Cs3RbLi2Sb2 (Pm)

Cs3RbLi2Sb2 was modelled from Cs2LiSb (Cmcm; itself a constructed crystal) by replacing 25% of the Cs by Rb in an ordered pattern.

How was it computed?
r2SCAN: meta-GGA DFT (VASP), gave the structure
HSE06: hybrid DFT (VASP), at the r2SCAN geometry
PBEsol: plane-wave DFT (VASP), relaxed for itself

Computing times, on virtual CPUs of a shared Intel Xeon server
Method | k-points | One run
r2SCAN (VASP) | 4×4×4 | 5.2 min on 2 CPUs
PBEsol (VASP) | 4×4×4 | 3.5 min on 1 CPU
PBE0 (VASP) | 2×2×2 | 76 s on 6 CPUs
HSE06 (VASP) | 2×2×2 | 1.9 min on 6 CPUs
One run is the wall time to compute the 8-atom cell from scratch, at fixed geometry with those k-points, plus any analysis of its bands, orbitals and charges, which differs between methods.

Spin-orbit coupling is left out of the properties listed below, though the crystal holds Sb. Optical values are for the mean permittivity over polarisations, from direct transitions, broadened by 0.1 eV or more, and lack excitons, local fields and phonons. They have a k-mesh of their own (6×6×6), which can leave them a few per cent off. For HSE06 they come from the transitions of r2SCAN, all moved by the difference between the direct gaps, which can jump by a few tenths of an eV where that gap changes its k-point or its bands. The onset of absorption is not the band gap. In tests on known crystals, it was typically 23% too low in PBEsol and 8% too low in r2SCAN, but 9% too high with the hybrid HSE06. In tests on transparent crystals, the index at 589 nm was typically 11% too high in PBEsol and 6% too high in r2SCAN, and 3 or 4% off with the hybrid HSE06.

Where are the atoms?
The crystal is monoclinic (Pm). Its primitive cell in extended XYZ format, in Å:
8
Lattice="5.6821 -4.2781 0 5.9169 4.5874 0 0 0 6.6882" pbc="T T T"
Li 0.023 0.014 6.687
Li 0.023 0.014 3.345
Sb 5.757 2.507 1.672
Sb 5.821 -2.173 5.016
Rb 7.609 -1.035 1.672
Cs 3.966 1.327 5.016
Cs 7.841 1.385 5.016
Cs 3.756 -1.111 1.672

What does the calculation predict?
Band gap (eV): r2SCAN gives 1.28, HSE06 gives 1.42, PBEsol gives 0.87
Formation energy (eV/atom): r2SCAN gives −0.616, PBEsol gives −0.475
Volume per atom (Å³): r2SCAN gives 42.95, PBEsol gives 40.95
Onset of strong absorption (10 per μm), in eV: r2SCAN gives 2.06, HSE06 gives 2.19, PBEsol gives 1.73
Reflectance at 589 nm (%): r2SCAN gives 32.2, HSE06 gives 28.9, PBEsol gives 39.2
Refractive index at 589 nm: r2SCAN gives 3.52, HSE06 gives 3.28, PBEsol gives 3.54

In r2SCAN the gap is nearly direct; the valence edge is mainly Sb p; the conduction edge is mainly Sb s and Cs s. PBE0 typically makes a semiconductor's gap 0.5 eV too wide. The hybrid PBE0 in the program VASP disagrees on the band gap, giving 2.06 eV.

What is known of its stability?
At 0 K, PBEsol finds no imaginary vibration at the zone centre.